Relaxed structures from a DFT study of Ni on Si's site in Si (Fd-3m)

They can include metastable forms and reference structures, such as a clean host or a free molecule. Learned potentials proposed many of the starting structures, and made any amorphous part.

A periodic cell (NiSi255), relaxed in HSE06:
256
Lattice="-10.8781 10.8781 10.8781 10.8781 -10.8781 10.8781 10.8781 10.8781 -10.8781" pbc="T T T"
Si 9.531 9.525 -9.522
Si 10.882 8.159 -8.159
Si 8.169 10.878 -8.158
Si 9.52 6.803 -6.795
Si 6.809 9.524 -6.793
Si 6.811 14.933 -6.795
Si 10.875 5.441 -5.434
Si 8.167 8.165 -5.43
Si 13.599 8.155 -5.431
Si 5.457 10.879 -5.421
Si 5.455 16.275 -5.424
Si 14.96 4.079 -4.076
Si 6.801 6.806 -4.076
Si 12.237 6.8 -4.066
Si 4.086 9.524 -4.068
Si 9.532 9.52 -4.062
Si 6.828 12.232 -4.051
Si 4.083 14.932 -4.066
Si 8.157 5.44 -2.721
Si 13.595 5.436 -2.71
Si 5.45 8.165 -2.71
Si 10.89 8.166 -2.695
Si 2.72 10.877 -2.708
Si 8.202 10.882 -2.676
Si 5.449 13.584 -2.705
Si 2.723 16.286 -2.701
Si 6.792 4.075 -1.373
Si 12.233 4.059 -1.37
Si 17.68 4.072 -1.362
Si 4.082 6.799 -1.362
Si 9.523 6.793 -1.355
Si 14.953 6.794 -1.337
Si 1.355 9.522 -1.348
Si 6.818 9.519 -1.345
Si 4.085 12.23 -1.346
Si 1.356 14.939 -1.344
Si 2.721 2.723 -0.008
Si 8.144 2.709 -0.011
Si 13.598 2.706 -0.007
Si 5.444 5.441 -0.004
Si 10.868 5.404 -0.011
Si 16.315 5.423 0.003
Si 13.583 8.142 0.043
Si 2.72 8.157 0.002
Si 8.189 8.167 0.014
Si -0.009 10.878 0.011
Si 5.45 10.875 0.011
Si 2.722 13.588 0.012
Si 2.718 19.034 -0.006
Si 9.509 -1.353 1.355
Si 14.966 -1.352 1.352
Si 1.363 1.363 1.355
Si 6.787 1.355 1.355
Si 12.23 1.352 1.351
Si 17.687 1.354 1.354
Si -1.358 4.075 1.357
Si 4.081 4.082 1.356
Si 9.507 4.057 1.355
Si 14.958 4.058 1.359
Si 12.225 6.746 1.353
Si 1.357 6.796 1.358
Si 6.812 6.8 1.359
Si 4.084 9.515 1.363
Si 9.566 9.523 1.381
Si 1.355 12.236 1.368
Si 6.813 12.238 1.366
Si 4.083 14.958 1.361
Si 1.36 17.674 1.358
Si 5.431 -2.714 2.721
Si 10.871 -2.705 2.721
Si 16.324 -2.705 2.721
Si 2.716 0 2.72
Si 8.148 0 2.72
Si 13.597 0 2.72
Si 0.003 2.719 2.72
Si 5.431 2.714 2.718
Si 10.871 2.705 2.719
Si 16.324 2.705 2.719
Si -2.722 5.429 2.722
Si 2.72 5.44 2.718
Si 8.152 5.419 2.716
Si 13.598 5.408 2.723
Si 10.884 8.101 2.721
Si -0.007 8.156 2.717
Si 5.448 8.156 2.72
Si 2.721 10.878 2.72
Si 8.182 10.878 2.72
Si -0.007 13.6 2.723
Si 5.448 13.601 2.72
Si 2.72 16.317 2.721
Si 4.081 -4.082 4.083
Si 9.507 -4.057 4.085
Si 14.958 -4.058 4.08
Si 1.363 -1.363 4.084
Si 6.787 -1.355 4.084
Si 12.23 -1.352 4.089
Si -1.347 1.354 4.084
Si 4.072 1.359 4.084
Si 9.509 1.353 4.084
Si 14.966 1.352 4.087
Si 1.36 4.082 4.081
Si 6.791 4.068 4.082
Si 12.235 4.056 4.082
Si 14.972 6.736 4.1
Si -1.369 6.799 4.078
Si 4.083 6.798 4.078
Si 9.513 6.765 4.084
Si 1.355 9.52 4.071
Si 6.813 9.518 4.073
Si -1.374 12.238 4.073
Si 4.084 12.241 4.076
Si 1.357 14.96 4.082
Si 5.444 -5.441 5.444
Si 16.315 -5.423 5.437
Si 13.598 -2.706 5.447
Si 0.01 -0.003 5.449
Si 5.428 0.001 5.449
Si -2.705 2.707 5.447
Si 2.718 2.723 5.445
Si 8.149 2.709 5.447
Si 13.598 2.704 5.446
Si -0.003 5.442 5.44
Si 5.442 5.437 5.441
Si 10.875 5.411 5.444
Si -2.737 8.161 5.432
Si 2.722 8.168 5.427
Si 8.173 8.154 5.429
Si -0.009 10.878 5.429
Si 5.45 10.881 5.429
Si -2.742 13.597 5.426
Si 2.72 13.599 5.438
Si 10.868 -5.404 5.45
Si 8.144 -2.709 5.451
Si 10.86 -0.002 5.458
Si 13.613 8.069 5.472
Si 9.583 9.517 6.735
Si -4.149 12.23 6.731
Si 9.523 -6.793 6.795
Si 6.792 -4.075 6.812
Si 12.233 -4.059 6.81
Si 4.072 -1.36 6.813
Si 9.489 -1.354 6.829
Si 1.365 1.361 6.811
Si 6.786 1.357 6.813
Si 12.233 1.352 6.809
Si -1.356 4.077 6.805
Si 4.079 4.081 6.806
Si 9.512 4.064 6.805
Si 12.232 6.749 6.823
Si -4.081 6.791 6.797
Si 1.356 6.817 6.784
Si 6.807 6.802 6.795
Si -1.374 9.522 6.786
Si 4.085 9.526 6.786
Si 1.355 12.234 6.788
Si 6.818 12.238 6.784
Si -1.373 14.953 6.792
Si 13.595 -5.435 8.149
Si 2.723 5.47 8.14
Si -5.446 8.161 8.141
Si -0.008 8.17 8.148
Si 5.449 8.172 8.144
Si 10.888 8.153 8.146
Si -2.765 10.881 8.114
Si 2.72 10.88 8.148
Si 8.202 10.875 8.115
Si -5.453 13.597 8.137
Si -0.011 13.588 8.144
Si 5.45 13.591 8.15
Si 8.157 -5.44 8.16
Si 5.425 -2.719 8.181
Si 10.867 -2.71 8.173
Si 2.72 0.003 8.18
Si 8.113 -0.003 8.204
Si 0.01 2.725 8.171
Si 5.432 2.717 8.176
Si 10.871 2.708 8.169
Si -2.718 5.44 8.161
Si 8.16 5.438 8.157
Si 12.237 -6.8 9.506
Si 9.505 -4.075 9.525
Si 4.067 1.366 9.55
Si 9.504 1.356 9.531
Si -4.071 4.077 9.523
Si 1.354 4.13 9.494
Si 6.797 4.087 9.521
Si -6.799 6.797 9.511
Si -1.366 6.814 9.512
Si 4.083 6.825 9.505
Si 9.522 6.801 9.512
Si -4.092 9.521 9.505
Si 1.355 9.526 9.508
Si 6.828 9.524 9.49
Si -6.806 12.238 9.505
Si -1.389 12.232 9.489
Si 4.086 12.233 9.508
Si 1.375 -1.354 9.558
Si 6.729 -1.352 9.587
Si -1.296 1.361 9.583
Si 2.735 2.809 10.846
Si 8.167 -8.165 10.869
Si 10.875 -5.441 10.873
Si 8.136 -2.719 10.892
Si -2.705 2.724 10.889
Si 8.142 2.717 10.885
Si -5.437 5.441 10.877
Si 10.875 5.436 10.878
Si -0.003 5.467 10.874
Si 5.455 5.482 10.863
Si -2.729 8.169 10.871
Si 2.72 8.175 10.871
Si 8.173 8.171 10.87
Si -10.868 10.881 10.869
Si -5.45 10.878 10.869
Si -0.018 10.88 10.86
Si 5.457 10.877 10.861
Si 0.117 0.03 10.989
Si 5.324 -0.013 10.995
Si 6.787 -4.094 12.242
Si 9.504 -1.36 12.244
Si 6.768 1.363 12.246
Si -1.366 4.113 12.233
Si 4.094 4.142 12.218
Si 9.509 4.08 12.239
Si -4.087 6.81 12.236
Si 1.357 6.823 12.236
Si 6.811 6.823 12.235
Si -6.806 9.519 12.234
Si 1.513 1.503 12.328
Si 3.931 -1.385 12.426
Si 5.416 -2.756 13.62
Ni 2.579 0 13.598
Si 8.136 0 13.598
Si 0.005 2.778 13.597
Si 5.416 2.756 13.576
Si 8.156 5.449 13.595
Si -2.726 5.459 13.601
Si 2.72 5.47 13.595
Si 3.931 1.385 14.77
Si 1.513 -1.503 14.867
Si 6.768 -1.363 14.949
Si -1.312 1.356 14.937
Si -4.066 4.078 14.959
Si 1.346 4.132 14.964
Si 6.787 4.094 14.953
Si 0.117 -0.03 16.207
Si 5.324 0.013 16.201
Si -2.69 2.711 16.304
Si 2.705 2.737 16.275
Si 4.067 -1.366 17.646
Si 1.375 1.354 17.638
Si 4.075 4.084 17.655
Si 2.72 -0.003 19.016
Si 0.011 2.713 19.012
Si 1.365 -1.361 20.385
Si -1.346 1.359 20.38

A periodic cell (NiSi255, charge -1, net moment 1 μB), relaxed in r2SCAN:
256
Lattice="-10.8885 10.8885 10.8885 10.8885 -10.8885 10.8885 10.8885 10.8885 -10.8885" pbc="T T T"
Si 8.182 10.89 -8.183
Si 6.83 9.524 -6.83
Si 12.248 9.522 -6.812
Si 8.174 8.158 -5.454
Si 13.608 8.158 -5.451
Si 5.48 10.89 -5.48
Si 5.445 5.445 -5.445
Si 4.078 4.093 -4.078
Si 9.526 4.082 -4.078
Si 6.811 6.804 -4.086
Si 12.247 6.791 -4.095
Si 4.135 9.523 -4.135
Si 9.53 9.524 -4.091
Si 6.815 12.251 -4.092
Si 4.085 14.968 -4.085
Si 2.802 10.894 -2.802
Si 5.437 2.729 -2.716
Si 10.889 2.719 -2.72
Si 16.342 2.733 -2.719
Si 8.168 5.445 -2.72
Si 13.61 5.442 -2.723
Si 2.72 5.465 -2.72
Si 5.452 8.168 -2.729
Si 10.889 8.16 -2.731
Si 8.171 10.887 -2.728
Si 5.455 13.612 -2.726
Si 2.711 16.305 -2.712
Si 4.074 1.368 -1.355
Si 9.523 1.361 -1.359
Si 14.98 1.366 -1.361
Si 1.356 4.107 -1.356
Si 6.797 4.093 -1.358
Si 12.25 4.082 -1.361
Si 4.067 6.839 -1.358
Si 9.528 6.807 -1.36
Si 6.809 9.529 -1.363
Si 12.248 9.526 -1.367
Si 1.396 9.719 -1.397
Si 4.095 12.25 -1.376
Si 1.357 14.921 -1.357
Si 4.074 17.676 -1.358
Si 1.352 20.408 -1.353
Si -0.001 0.002 0
Si 5.436 0.001 0.002
Si 16.34 0.001 -0.002
Si 2.716 2.737 0.001
Si 8.16 2.726 0
Si 13.616 2.725 0
Si 10.888 5.444 0
Si -0.001 5.483 0
Si 5.434 5.464 -0.003
Si 2.692 8.246 -0.035
Si 8.168 8.168 0.001
Ni -0.003 10.721 0.003
Si 5.447 10.889 -0.003
Si 10.888 10.886 0
Si 2.678 13.525 0.013
Si 0 16.296 0
Si 5.428 16.308 0.003
Si 2.716 19.042 0.003
Si 1.344 6.877 1.345
Si 1.274 12.065 1.272
Si 4.056 14.926 1.349
Si 1.359 1.368 1.359
Si 6.796 1.366 1.361
Si 12.252 1.361 1.359
Si 17.702 1.368 1.355
Si -1.357 4.107 1.357
Si 4.072 4.106 1.362
Si 9.526 4.082 1.361
Si 14.978 4.092 1.358
Si 6.806 6.807 1.363
Si 12.248 6.807 1.36
Si 4.084 9.532 1.362
Si 9.528 9.526 1.368
Si -1.399 9.714 1.399
Si 6.807 12.246 1.362
Si -1.357 14.92 1.357
Si 1.356 17.67 1.357
Si -1.354 20.408 1.353
Si 10.887 -2.72 2.72
Si 2.717 0 2.718
Si 8.159 0.002 2.72
Si 13.616 -0.002 2.717
Si 0.001 2.737 2.717
Si 5.434 2.733 2.719
Si 10.887 2.719 2.72
Si 16.339 2.729 2.716
Si 8.166 5.442 2.724
Si 13.608 5.445 2.72
Si -2.721 5.464 2.721
Si 2.704 5.487 2.704
Si -0.037 8.243 2.695
Si 5.446 8.171 2.721
Si 10.887 8.16 2.731
Si 2.717 10.89 2.718
Si 8.168 10.89 2.729
Si 0.013 13.523 2.677
Si 5.441 13.604 2.723
Si -2.712 16.305 2.711
Si 2.716 16.303 2.716
Si 0.002 19.042 2.716
Si -2.803 10.892 2.803
Si 9.525 -4.081 4.082
Si 6.799 -1.364 4.079
Si 12.251 -1.359 4.079
Si -1.355 1.368 4.075
Si 4.078 1.364 4.078
Si 9.526 1.357 4.081
Si 14.981 1.363 4.073
Si -4.079 4.093 4.079
Si 1.361 4.106 4.072
Si 6.805 4.081 4.086
Si 12.249 4.082 4.078
Si -1.359 6.837 4.07
Si 4.082 6.813 4.083
Si 9.529 6.792 4.095
Si 14.965 6.803 4.086
Si -4.137 9.522 4.137
Si 1.361 9.531 4.084
Si 6.809 9.524 4.089
Si 12.246 9.525 4.091
Si -1.376 12.249 4.095
Si 4.084 12.242 4.084
Si 1.348 14.925 4.056
Si -4.085 14.967 4.085
Si 6.803 14.97 4.083
Si -1.359 17.676 4.075
Si 4.076 17.678 4.076
Si 5.445 -5.444 5.446
Si 8.167 -2.717 5.442
Si 13.618 -2.721 5.436
Si 0.001 0.001 5.436
Si 5.439 -0.001 5.439
Si 10.891 0.001 5.441
Si -2.716 2.729 5.438
Si 2.719 2.733 5.435
Si 8.165 2.715 5.447
Si 13.614 2.724 5.433
Si -5.446 5.445 5.445
Si 5.442 5.445 5.443
Si -0.004 5.463 5.435
Si 2.72 8.171 5.447
Si -0.004 10.889 5.447
Si 5.449 10.888 5.449
Si 2.723 13.604 5.442
Si 0.003 16.307 5.428
Si 10.891 -5.425 5.454
Si 10.885 5.419 5.46
Si -2.73 8.168 5.453
Si 8.168 8.158 5.451
Si 13.602 8.158 5.455
Si -5.481 10.89 5.481
Si -2.726 13.612 5.455
Si 9.527 -6.782 6.816
Si 6.805 -4.075 6.806
Si 12.246 -4.05 6.821
Si 4.079 -1.365 6.8
Si 9.526 -1.357 6.804
Si 1.36 1.366 6.797
Si 6.804 1.353 6.804
Si 12.264 1.361 6.793
Si 9.539 4.038 6.832
Si -1.359 4.092 6.799
Si 4.085 4.081 6.806
Si -4.086 6.803 6.812
Si 1.363 6.807 6.807
Si 6.812 6.789 6.813
Si 12.246 6.788 6.814
Si -6.831 9.524 6.831
Si -1.364 9.529 6.81
Si 4.089 9.524 6.809
Si 9.528 9.522 6.812
Si 1.362 12.246 6.807
Si -4.093 12.252 6.815
Si 6.81 12.253 6.81
Si 4.082 14.97 6.803
Si 10.887 -8.151 8.172
Si 8.184 -5.401 8.184
Si 5.441 -2.717 8.168
Si 10.923 -2.643 8.196
Si 2.719 0.002 8.159
Si 8.17 0.002 8.171
Si 10.876 2.637 8.21
Si 0 2.725 8.161
Si 5.447 2.715 8.166
Si -2.721 5.445 8.169
Si 2.723 5.442 8.166
Si 8.172 5.415 8.173
Si -5.455 8.158 8.175
Si 0.001 8.168 8.169
Si 5.451 8.158 8.168
Si 10.885 8.153 8.173
Si -8.184 10.89 8.183
Si -2.729 10.887 8.171
Si 2.729 10.89 8.169
Si 8.17 10.889 8.171
Si 9.529 -9.52 9.529
Si 6.816 -6.782 9.527
Si 4.081 -4.081 9.525
Si 9.543 -4.011 9.544
Si 6.804 -1.357 9.527
Si -1.36 1.361 9.524
Si 4.081 1.357 9.527
Si 6.832 4.037 9.54
Si -4.079 4.082 9.527
Si 1.36 4.082 9.527
Si -1.361 6.807 9.529
Si 4.095 6.791 9.53
Si 9.531 6.782 9.532
Si -4.092 9.525 9.531
Si 1.367 9.526 9.529
Si 6.811 9.522 9.529
Si 9.616 1.176 9.613
Si 8.172 -8.151 10.887
Si 5.453 -5.426 10.892
Si 2.72 -2.72 10.887
Si 8.193 -2.645 10.925
Si 5.441 0 10.892
Si 8.212 2.635 10.875
Si -2.72 2.719 10.89
Si 2.72 2.719 10.888
Si 0 5.444 10.889
Si 5.461 5.419 10.885
Si -2.731 8.16 10.89
Si 2.73 8.16 10.887
Si 8.172 8.153 10.886
Si -0.001 10.886 10.889
Si 6.819 -4.052 12.247
Si -4.095 6.792 12.247
Si 1.36 6.807 12.248
Si 6.814 6.787 12.247
Si -6.812 9.522 12.248
Si -1.368 9.526 12.249
Si 4.091 9.524 12.246
Si 4.078 -1.359 12.252
Si 1.359 1.361 12.253
Si 6.794 1.36 12.264
Si -1.361 4.082 12.25
Si 4.078 4.082 12.25
Si 5.435 -2.721 13.619
Si 2.717 -0.002 13.617
Si 0 2.726 13.617
Si 5.433 2.723 13.614
Si -2.724 5.442 13.611
Si 2.72 5.445 13.608
Si -5.451 8.158 13.609
Si 5.454 8.158 13.603
Si -1.361 1.366 14.98
Si 4.073 1.363 14.981
Si 1.358 4.093 14.979
Si 4.085 6.804 14.966
Si -0.002 0.001 16.341
Si -2.72 2.733 16.342
Si 2.716 2.729 16.34
Si 1.355 1.368 17.702

A periodic cell (NiSi255, charge -2), relaxed in r2SCAN:
256
Lattice="-10.8885 10.8885 10.8885 10.8885 -10.8885 10.8885 10.8885 10.8885 -10.8885" pbc="T T T"
Si 10.881 8.163 -8.165
Si 12.244 9.528 -6.806
Si 9.516 12.255 -6.807
Si 10.89 5.445 -5.444
Si 8.159 8.159 -5.448
Si 10.88 10.892 -5.447
Si 9.53 4.084 -4.081
Si 14.967 4.096 -4.073
Si 6.797 6.79 -4.09
Si 12.248 6.809 -4.085
Si 9.518 9.525 -4.09
Si 6.783 12.254 -4.105
Si 8.136 10.89 -2.751
Si 5.45 2.72 -2.718
Si 10.895 2.736 -2.708
Si 16.328 2.731 -2.714
Si 8.169 5.446 -2.719
Si 13.617 5.47 -2.707
Si 5.44 8.159 -2.729
Si 10.889 8.172 -2.727
Si 5.436 13.624 -2.736
Si 4.085 1.358 -1.359
Si 14.967 1.37 -1.351
Si 20.406 1.365 -1.354
Si 1.359 4.08 -1.359
Si 6.806 4.084 -1.358
Si 4.079 6.793 -1.371
Si 9.527 6.815 -1.36
Si 6.798 9.525 -1.37
Si 12.238 9.534 -1.362
Si 9.488 12.248 -1.399
Si 4.081 12.255 -1.371
Si 6.801 14.973 -1.362
Si 9.548 1.365 -1.339
Si 12.25 4.111 -1.347
Si 5.452 0.003 0.003
Si 10.903 0 0.016
Si 16.317 0.001 0.016
Si 21.768 -0.002 0.004
Si 2.722 2.719 0.002
Si 8.18 2.736 0.008
Si 13.612 2.742 0.008
Si 0.001 5.445 0
Si 5.444 5.445 0.002
Si 10.909 5.494 0.022
Si 2.723 8.162 -0.007
Si 8.161 8.173 0.002
Si 5.441 10.892 -0.007
Si 10.837 10.901 -0.049
Si 2.72 13.615 -0.006
Si 8.162 13.609 -0.006
Si 0 16.334 0.003
Si 5.442 16.333 0
Si 4.088 -1.36 1.363
Si 14.964 -1.371 1.369
Si 20.405 -1.365 1.363
Si 1.355 1.361 1.363
Si 6.816 1.366 1.363
Si 12.256 1.372 1.369
Si 17.683 1.37 1.366
Si 4.083 4.082 1.362
Si 9.54 4.111 1.363
Si 14.965 4.117 1.368
Si 1.361 6.807 1.361
Si 6.803 6.809 1.36
Si 12.262 6.893 1.376
Si -1.36 9.531 1.36
Si 4.082 9.528 1.356
Si 9.525 9.533 1.352
Si 1.362 12.249 1.357
Si 6.803 12.247 1.359
Si -1.359 14.97 1.36
Si 4.082 14.97 1.362
Si 1.361 17.696 1.362
Si 2.722 0 2.723
Si 8.176 0 2.723
Si 13.61 0.001 2.723
Si 19.044 0.001 2.723
Si -0.008 2.727 2.721
Si 5.451 2.726 2.724
Si 10.896 2.742 2.724
Si 16.324 2.742 2.721
Si 2.722 5.445 2.723
Si 8.178 5.468 2.729
Si 13.61 5.498 2.723
Si 0.001 8.17 2.722
Si 5.442 8.171 2.723
Si -2.721 10.889 2.723
Si 2.722 10.889 2.723
Si 8.165 10.889 2.723
Si 0.001 13.608 2.723
Si 5.442 13.607 2.722
Si 2.722 16.333 2.723
Si 10.928 8.27 2.765
Si 4.083 -4.081 4.083
Si 6.816 -1.366 4.082
Si 12.256 -1.371 4.077
Si 17.683 -1.369 4.079
Si 4.088 1.361 4.083
Si 9.537 1.37 4.079
Si 14.964 1.372 4.076
Si 1.361 4.082 4.083
Si 6.813 4.095 4.08
Si 12.255 4.117 4.078
Si -1.359 6.808 4.085
Si 4.082 6.808 4.084
Si 9.549 6.849 4.072
Si -4.081 9.534 4.095
Si 1.362 9.529 4.089
Si 6.803 9.531 4.086
Si -1.36 12.247 4.086
Si 4.081 12.25 4.089
Si 9.525 12.243 4.094
Si 1.361 14.97 4.084
Si 6.803 14.969 4.085
Si -1.37 17.683 4.08
Si 5.444 -5.444 5.443
Si 2.722 -2.718 5.443
Si 8.18 -2.735 5.437
Si 13.611 -2.741 5.437
Si 5.452 -0.003 5.442
Si 10.903 0.001 5.43
Si 16.317 0 5.429
Si -2.736 2.736 5.437
Si 2.721 2.719 5.443
Si 8.173 2.73 5.44
Si 13.609 2.742 5.436
Si 0 5.444 5.443
Si 5.442 5.445 5.445
Si 10.891 5.475 5.442
Si -2.717 8.172 5.444
Si 8.161 13.605 5.443
Si 2.72 8.163 5.452
Si 8.162 8.169 5.451
Si -5.396 10.9 5.494
Si 0.003 10.892 5.453
Si 5.441 10.886 5.453
Si 10.837 10.875 5.495
Si -2.719 13.609 5.451
Si 2.723 13.615 5.452
Si 6.806 -4.083 6.803
Si 12.251 -4.11 6.793
Si 4.085 -1.357 6.804
Si 9.548 -1.364 6.784
Si 14.966 -1.369 6.796
Si 1.358 1.358 6.804
Si 6.814 1.364 6.798
Si 12.254 1.37 6.796
Si -1.363 4.084 6.803
Si 4.084 4.081 6.803
Si 9.534 4.099 6.799
Si 14.97 4.111 6.793
Si -4.084 6.815 6.805
Si 1.364 6.795 6.814
Si 6.801 6.805 6.807
Si 12.261 6.849 6.784
Si -6.796 9.533 6.808
Si -1.354 9.525 6.815
Si 4.081 9.523 6.817
Si 9.488 9.529 6.845
Si -4.046 12.248 6.844
Si 1.362 12.255 6.817
Si 6.798 12.253 6.815
Si 8.195 -0.001 8.138
Si 10.89 -8.172 8.171
Si 13.617 -5.469 8.153
Si 8.169 -5.445 8.164
Si 5.45 -2.719 8.164
Si 10.896 -2.735 8.153
Si 2.722 0.001 8.166
Si 13.61 0 8.157
Si -0.007 2.72 8.163
Si 5.443 2.717 8.161
Si 10.892 2.73 8.159
Si -2.726 5.446 8.164
Si 2.715 5.421 8.179
Si 8.163 5.444 8.17
Si 13.603 5.468 8.155
Si -5.446 8.172 8.172
Si 0.004 8.159 8.174
Si 5.436 8.153 8.181
Si 10.881 8.169 8.171
Si -8.167 10.889 8.168
Si -2.694 10.891 8.196
Si 2.722 10.889 8.177
Si 8.136 10.888 8.196
Si 6.797 -6.789 9.535
Si 9.53 -4.083 9.527
Si 6.843 -1.359 9.49
Si 12.251 -1.366 9.517
Si 4.093 1.357 9.525
Si 9.535 1.364 9.518
Si 6.805 4.075 9.528
Si 12.253 4.095 9.519
Si -6.805 6.809 9.53
Si -1.355 6.79 9.535
Si 4.081 6.779 9.541
Si 9.526 6.805 9.531
Si -9.53 9.531 9.53
Si -4.075 9.525 9.535
Si 1.365 9.52 9.538
Si 6.783 9.524 9.55
Si 4.07 -4.036 9.553
Si 1.373 4.04 9.55
Si 5.494 -0.009 10.839
Si 8.159 -8.158 10.893
Si 5.44 -5.412 10.893
Si 8.169 -2.719 10.883
Si 2.761 -2.615 10.933
Si 10.891 -0.003 10.881
Si 2.681 2.62 10.929
Si 8.172 2.718 10.89
Si 0.002 5.414 10.892
Si 5.423 5.396 10.91
Si 2.72 8.147 10.897
Si -8.167 8.171 10.89
Si -2.716 8.159 10.893
Si 8.152 8.154 10.897
Si 6.809 1.357 12.239
Si 9.517 -6.793 12.254
Si 6.781 -4.037 12.263
Si 4.059 -1.126 12.277
Si 1.387 1.131 12.272
Si -1.338 4.038 12.262
Si 4.069 3.997 12.263
Si -4.074 6.794 12.254
Si 1.366 6.773 12.256
Si 6.792 6.779 12.252
Si -1.352 9.52 12.255
Si 8.152 -5.419 13.604
Si 5.402 -2.617 13.572
Ni 2.718 -0.001 13.611
Si 0.042 2.618 13.57
Si -2.709 5.42 13.604
Si 2.722 5.392 13.611
Si 8.153 5.421 13.618
Si 0.007 8.147 13.61
Si 5.436 8.147 13.613
Si -5.437 8.163 13.61
Si 5.403 2.62 13.651
Si 1.385 -1.132 14.949
Si 4.06 1.129 14.943
Si 6.792 -6.777 14.971
Si 4.068 -3.996 14.959
Si 1.374 3.997 14.958
Si 6.782 4.04 14.96
Si -1.349 6.778 14.97
Si 4.077 6.773 14.966
Si 5.423 -5.395 16.312
Si 2.679 -2.619 16.293
Si 2.762 2.616 16.289
Si 0.021 5.396 16.312
Si 5.44 5.413 16.33
Si 1.35 1.355 17.695
Si 4.07 4.037 17.669
Si -1.361 4.075 17.694
